Relaxed structures from a DFT study of these cases:
- the sublimation Mo2Cl10(s) → Mo2Cl10(g); molecular crystal, 3 formula units per primitive cell
- the sublimation 1/2 Mo2Cl10(s) → MoCl5(g); molecular crystal, 3 formula units per primitive cell
- gaseous Mo2Cl10 in the saturated vapor over solid Mo2Cl10; molecular crystal, 3 formula units per primitive cell
- gaseous MoCl5 in the saturated vapor over solid Mo2Cl10; molecular crystal, 3 formula units per primitive cell
- gaseous MoCl5, the monomer of Mo2Cl10; 3 formula units per primitive cell

They can include metastable forms, forms that only their symmetry keeps from distorting, and reference structures, such as a clean host or a free molecule. Many lattices were held, and may come from another functional.

The crystal (Mo2Cl10, net moment 6 μB), relaxed in rev-vdW-DF2 with the lattice free:
{"group": "C2/m", "cell": {"a": 17.054, "b": 17.556, "c": 6.023, "beta": 96.03}, "sites": [["Cl", "4i", 0.0784, 0, 0.8691], ["Cl", "4i", 0.0892, 0.5, 0.3766], ["Cl", "4i", 0.2429, 0.5, 0.7464], ["Cl", "8j", 0.0766, 0.0969, 0.3312], ["Cl", "8j", 0.0826, 0.1942, 0.8629], ["Cl", "8j", 0.086, 0.4029, 0.8396], ["Cl", "8j", 0.0865, 0.3053, 0.3683], ["Cl", "8j", 0.2463, 0.4039, 0.2834], ["Cl", "8j", 0.2473, 0.3065, 0.7551], ["Mo", "4g", 0, 0.1101, 0], ["Mo", "8j", 0.1661, 0.3906, 0.5615]]}
